Relaxed structures: Ibam SiSe2(110) on P4/nmm AgLaOS(001)

2 cells of SiSe2(110) on 4 of AgLaOS(001), with [001] along [110]; the film is strained by +0.9% and −2.1% in the plane and +0.4% along its normal. The learned potential PET-MAD placed the film on the substrate, for up to three pairs of terminations. DFT then relaxed up to 6 Å on each side of the interface, with the rest of the substrate held and the rest of the film rigid, and the same atoms of each slab alone.

The interface (16 Ag, 16 La, 16 O, 16 S, 32 Se and 16 Si atoms), relaxed in r2SCAN+rVV10:
112
Lattice="4.0521 4.0521 0 -8.1043 8.1043 0 0 0 51.2" pbc="T T F"
Ag 0.002 4.048 6.797
Ag -4.05 8.1 6.797
Ag 0.002 8.1 6.797
Ag -4.05 12.152 6.797
S -0.01 2.021 8
S -4.062 6.073 8
S -0.01 6.073 8
S -4.062 10.125 8
La -2.028 4.052 9.649
La 2.024 4.052 9.649
La -6.08 8.104 9.649
La -2.028 8.104 9.649
O -0.001 4.051 10.839
O 4.051 4.051 10.839
O -4.053 8.103 10.839
O -0.001 8.103 10.839
O 2.026 2.026 10.865
O -2.027 6.078 10.865
O 2.025 6.078 10.865
O -2.027 10.13 10.865
La 0 2.026 12.095
La -4.052 6.078 12.095
La 0 6.078 12.095
La -4.052 10.13 12.095
S -2.026 4.052 13.63
S 2.026 4.052 13.63
S -6.078 8.104 13.63
S -2.026 8.104 13.63
Ag 0 0 15.368
Ag -2.026 2.026 15.368
Ag 2.026 2.026 15.368
Ag -4.052 4.052 15.368
Ag 0 4.052 15.368
Ag -6.078 6.078 15.368
Ag -2.026 6.078 15.368
Ag -4.052 8.104 15.368
S 0 2.026 17.106
S -4.052 6.078 17.106
S 0 6.078 17.106
S -4.052 10.13 17.106
La -2.026 4.052 18.642
La 2.026 4.052 18.642
La -6.078 8.104 18.642
La -2.026 8.104 18.642
O -4.053 12.15 19.84
O -4.052 4.054 19.887
O -0.004 4.062 19.851
O -2.022 6.08 19.889
O 2.017 6.084 19.879
O -4.052 8.1 19.872
O -6.074 10.126 19.872
O -2.029 10.125 19.894
La -0.003 2.028 21.062
La -4.041 6.08 21.099
La -0.001 6.073 21.145
La -4.059 10.138 21.115
S 2.022 4.076 22.652
S -6.191 8.111 22.723
S -1.926 4.106 22.783
S -2.066 7.981 22.816
Ag -6.01 6.045 23.888
Ag -1.533 1.984 23.993
Ag 1.645 2.125 23.984
Ag -2.358 6.008 24.275
Se 0.533 6.999 25.64
Se -4.919 9.053 25.807
Se -0.469 0.497 26.842
Se -2.838 6.345 26.918
Si -2.636 4.106 27.388
Si -0.601 6.157 27.423
Si -6.38 8.449 27.463
Si -4.35 10.471 27.501
Se -0.4 3.922 27.791
Se -6.195 6.249 28.026
Se 0.177 7.413 29.158
Se -5.762 9.832 29.171
Se 2.934 4.978 30.711
Se -3.144 7.004 30.711
Se -0.542 4.388 31.98
Se -2.569 10.467 31.98
Si 1.675 4.213 32.445
Si -4.403 6.239 32.445
Si -0.346 2.174 32.45
Si -2.372 8.252 32.45
Se 1.872 1.999 32.918
Se -0.154 8.078 32.918
Se 2.451 5.457 34.185
Se -3.627 7.483 34.185
Se -0.878 4.738 35.828
Se -2.904 10.816 35.828
Se 1.724 2.122 37.097
Se -0.302 8.2 37.097
Si -2.137 3.972 37.563
Si -0.105 5.986 37.568
Si -6.184 8.012 37.568
Si -4.163 10.05 37.563
Se 2.113 5.811 38.035
Se -3.965 7.837 38.035
Se -1.361 5.216 39.303
Se -3.387 11.295 39.303
Se 1.302 2.564 40.921
Se -0.724 8.643 40.921
Se 1.88 6.041 42.253
Se -4.198 8.068 42.253
Si 0.058 1.784 42.655
Si 2.08 3.814 42.653
Si -3.999 5.84 42.653
Si -1.968 7.862 42.655
Se -1.774 5.636 43.078
Se -3.8 11.714 43.078
Se 0.839 3.027 44.385
Se -1.187 9.105 44.385

The strained slab of Ibam SiSe2(110) alone (32 Se and 16 Si atoms), relaxed in r2SCAN+rVV10:
48
Lattice="4.0521 4.0521 0 -8.1043 8.1043 0 0 0 32" pbc="T T F"
Se 0.737 7.152 6.629
Se -5.342 9.176 6.629
Se 3.339 4.547 7.927
Se -2.737 6.575 7.928
Si -2.54 4.349 8.359
Si -0.511 6.377 8.359
Si -6.591 8.402 8.359
Si -4.568 10.425 8.359
Se -0.307 4.145 8.758
Se -2.336 10.222 8.758
Se 0.26 7.629 10.098
Se -5.82 9.655 10.097
Se 2.932 4.976 11.703
Se -3.146 7.003 11.703
Se -0.544 4.387 12.972
Se -2.57 10.465 12.972
Si -0.347 2.172 13.442
Si 1.673 4.211 13.437
Si -4.405 6.237 13.437
Si -2.373 8.251 13.442
Se 1.871 1.998 13.91
Se -0.155 8.076 13.91
Se 2.45 5.455 15.178
Se -3.629 7.481 15.178
Se -0.879 4.736 16.82
Se -2.905 10.814 16.82
Se 1.723 2.12 18.09
Se -0.303 8.198 18.09
Si -2.138 3.97 18.555
Si -0.107 5.984 18.56
Si -6.185 8.01 18.56
Si -4.164 10.049 18.555
Se 2.111 5.809 19.027
Se -3.967 7.835 19.027
Se -1.362 5.215 20.295
Se -3.388 11.293 20.295
Se 1.301 2.563 21.913
Se -0.725 8.641 21.913
Se 1.879 6.04 23.245
Se -4.2 8.066 23.245
Si 0.057 1.782 23.647
Si 2.078 3.812 23.645
Si -4 5.838 23.645
Si -1.97 7.86 23.647
Se -1.776 5.634 24.071
Se -3.802 11.712 24.071
Se 0.838 3.025 25.377
Se -1.188 9.103 25.377
